Relaxed surfaces of Er2OsAl4Si2 (I4/mmm)

Miller indices refer to the conventional cell with roughly a = 4.1 Å, c = 19.4 Å. A slab's termination, or an adsorbate's site, needn't be the most stable one. Unless it was free, the lattice is the bulk crystal's, which may come from another functional.

A (001) slab (8 Al, 4 Er, 2 Os and 4 Si atoms), relaxed in r2SCAN:
18
Lattice="4.1497 0 0 0 4.1497 0 0 0 32.2126" pbc="T T F"
Er 0 0 7.778
Si 2.075 2.075 8.024
Al 2.075 0 9.917
Al 0 2.075 9.917
Os 0 0 11.229
Al 2.075 0 12.605
Al 0 2.075 12.605
Si 2.075 2.075 14.452
Er 0 0 14.841
Er 2.075 2.075 17.372
Si 0 0 17.76
Al 2.075 0 19.608
Al 0 2.075 19.608
Os 2.075 2.075 20.983
Al 2.075 0 22.295
Al 0 2.075 22.295
Si 0 0 24.188
Er 2.075 2.075 24.434

A (001) slab (4 Al, 2 Er, 1 Os and 2 Si atoms), relaxed in r2SCAN:
9
Lattice="4.1497 0 0 0 4.1497 0 0 0 22.4866" pbc="T T F"
Er 0 0 7.789
Si 2.075 2.075 8.028
Al 2.075 0 9.913
Al 0 2.075 9.913
Os 0 0 11.243
Al 2.075 0 12.574
Al 0 2.075 12.574
Si 2.075 2.075 14.459
Er 0 0 14.697

A (001) slab with Cl added as an adsorbate (16 Al, 1 Cl, 8 Er, 4 Os and 8 Si atoms), relaxed in r2SCAN with the first 20 atoms held:
37
Lattice="8.2995 0 0 0 8.2995 0 0 0 22.4866" pbc="T T F"
Er 0 0 6.539
Er 4.15 0 6.539
Er 0 4.15 6.539
Er 4.15 4.15 6.539
Si 2.075 2.075 6.778
Si 6.225 2.075 6.778
Si 2.075 6.225 6.778
Si 6.225 6.225 6.778
Al 2.075 0 8.663
Al 6.225 0 8.663
Al 0 2.075 8.663
Al 4.15 2.075 8.663
Al 2.075 4.15 8.663
Al 6.225 4.15 8.663
Al 0 6.225 8.663
Al 4.15 6.225 8.663
Os 0 0 9.993
Os 4.15 0 9.993
Os 0 4.15 9.993
Os 4.15 4.15 9.993
Al 4.151 2.075 11.332
Al 2.076 4.15 11.331
Al 6.225 4.15 11.332
Al 4.151 6.224 11.332
Al 2.058 0 11.356
Al 6.243 0 11.356
Al 0.001 2.057 11.356
Al 0.001 6.242 11.356
Si 2.094 2.092 13.184
Si 6.21 2.091 13.185
Si 2.094 6.208 13.184
Si 6.21 6.208 13.185
Er 4.152 0 13.485
Er 0.002 4.15 13.484
Er 4.152 4.15 13.469
Er 0.004 0 13.742
Cl 0.006 0 16.195

A (001) slab with Cl added as an adsorbate (16 Al, 1 Cl, 8 Er, 4 Os and 8 Si atoms), relaxed in r2SCAN with the first 20 atoms held:
37
Lattice="8.2995 0 0 0 8.2995 0 0 0 22.4866" pbc="T T F"
Er 0 0 6.539
Er 4.15 0 6.539
Er 0 4.15 6.539
Er 4.15 4.15 6.539
Si 2.075 2.075 6.778
Si 6.225 2.075 6.778
Si 2.075 6.225 6.778
Si 6.225 6.225 6.778
Al 2.075 0 8.663
Al 6.225 0 8.663
Al 0 2.075 8.663
Al 4.15 2.075 8.663
Al 2.075 4.15 8.663
Al 6.225 4.15 8.663
Al 0 6.225 8.663
Al 4.15 6.225 8.663
Os 0 0 9.993
Os 4.15 0 9.993
Os 0 4.15 9.993
Os 4.15 4.15 9.993
Al 2.075 0 11.339
Al 4.154 2.062 11.344
Al 8.295 2.062 11.344
Al 2.075 4.15 11.311
Al 6.225 4.15 11.342
Al 4.154 6.237 11.344
Al 8.295 6.237 11.344
Al 6.225 0 11.396
Si 2.075 2.162 13.09
Si 2.075 6.137 13.09
Si 6.225 2.048 13.249
Si 6.225 6.251 13.249
Er 0.005 4.15 13.462
Er 4.145 4.15 13.462
Er 0.142 0 13.658
Er 4.007 0 13.658
Cl 2.075 0 15.66

A (001) slab with OH added as an adsorbate (16 Al, 8 Er, 1 H, 1 O, 4 Os and 8 Si atoms), relaxed in r2SCAN with the first 20 atoms held:
38
Lattice="8.2995 0 0 0 8.2995 0 0 0 22.4866" pbc="T T F"
Er 0 0 6.539
Er 4.15 0 6.539
Er 0 4.15 6.539
Er 4.15 4.15 6.539
Si 2.075 2.075 6.778
Si 6.225 2.075 6.778
Si 2.075 6.225 6.778
Si 6.225 6.225 6.778
Al 2.075 0 8.663
Al 6.225 0 8.663
Al 0 2.075 8.663
Al 4.15 2.075 8.663
Al 2.075 4.15 8.663
Al 6.225 4.15 8.663
Al 0 6.225 8.663
Al 4.15 6.225 8.663
Os 0 0 9.993
Os 4.15 0 9.993
Os 0 4.15 9.993
Os 4.15 4.15 9.993
Al 4.15 2.075 11.33
Al 2.074 4.151 11.33
Al 6.225 4.151 11.33
Al 4.15 6.226 11.33
Al 2.052 0.001 11.361
Al 6.248 0.001 11.361
Al 0 2.053 11.36
Al 0 6.249 11.361
Si 2.094 2.096 13.188
Si 6.205 2.096 13.188
Si 2.093 6.208 13.189
Si 6.206 6.208 13.189
Er 4.15 0.002 13.472
Er 0 4.151 13.472
Er 4.15 4.152 13.459
Er 0 0.005 13.824
O 0 0.011 15.808
H 0 0.012 16.761

A (001) slab with OH added as an adsorbate (16 Al, 8 Er, 1 H, 1 O, 4 Os and 8 Si atoms), relaxed in r2SCAN with the first 20 atoms held:
38
Lattice="8.2995 0 0 0 8.2995 0 0 0 22.4866" pbc="T T F"
Er 0 0 6.539
Er 4.15 0 6.539
Er 0 4.15 6.539
Er 4.15 4.15 6.539
Si 2.075 2.075 6.778
Si 6.225 2.075 6.778
Si 2.075 6.225 6.778
Si 6.225 6.225 6.778
Al 2.075 0 8.663
Al 6.225 0 8.663
Al 0 2.075 8.663
Al 4.15 2.075 8.663
Al 2.075 4.15 8.663
Al 6.225 4.15 8.663
Al 0 6.225 8.663
Al 4.15 6.225 8.663
Os 0 0 9.993
Os 4.15 0 9.993
Os 0 4.15 9.993
Os 4.15 4.15 9.993
Al 4.152 2.075 11.324
Al 8.297 2.075 11.309
Al 2.093 4.175 11.348
Al 6.208 4.168 11.346
Al 8.294 6.225 11.339
Al 2.093 8.274 11.348
Al 6.208 8.282 11.346
Al 4.157 6.225 11.418
Si 1.943 2.075 13.083
Si 6.333 2.075 13.079
Si 2.116 6.225 13.27
Si 6.193 6.225 13.262
Er 0.001 4.158 13.456
Er 0.001 8.291 13.456
Er 4.157 0.259 13.703
Er 4.157 3.891 13.703
O 4.095 2.075 15.148
H 3.267 2.075 15.644

A (001) slab (16 Al, 8 Er, 4 Os and 8 Si atoms), relaxed in r2SCAN with the first 20 atoms held:
36
Lattice="8.2995 0 0 0 8.2995 0 0 0 22.4866" pbc="T T F"
Er 0 0 6.539
Er 4.15 0 6.539
Er 0 4.15 6.539
Er 4.15 4.15 6.539
Si 2.075 2.075 6.778
Si 6.225 2.075 6.778
Si 2.075 6.225 6.778
Si 6.225 6.225 6.778
Al 2.075 0 8.663
Al 6.225 0 8.663
Al 0 2.075 8.663
Al 4.15 2.075 8.663
Al 2.075 4.15 8.663
Al 6.225 4.15 8.663
Al 0 6.225 8.663
Al 4.15 6.225 8.663
Os 0 0 9.993
Os 4.15 0 9.993
Os 0 4.15 9.993
Os 4.15 4.15 9.993
Al 2.075 -0.001 11.324
Al 6.225 -0.001 11.324
Al 0 2.074 11.324
Al 4.15 2.074 11.323
Al 2.075 4.149 11.323
Al 6.225 4.149 11.323
Al 0 6.225 11.324
Al 4.15 6.224 11.323
Si 2.075 2.073 13.209
Si 6.225 2.073 13.209
Si 2.075 6.223 13.209
Si 6.225 6.223 13.209
Er 0 4.148 13.446
Er 4.15 4.148 13.446
Er 0 8.298 13.447
Er 4.15 8.298 13.446
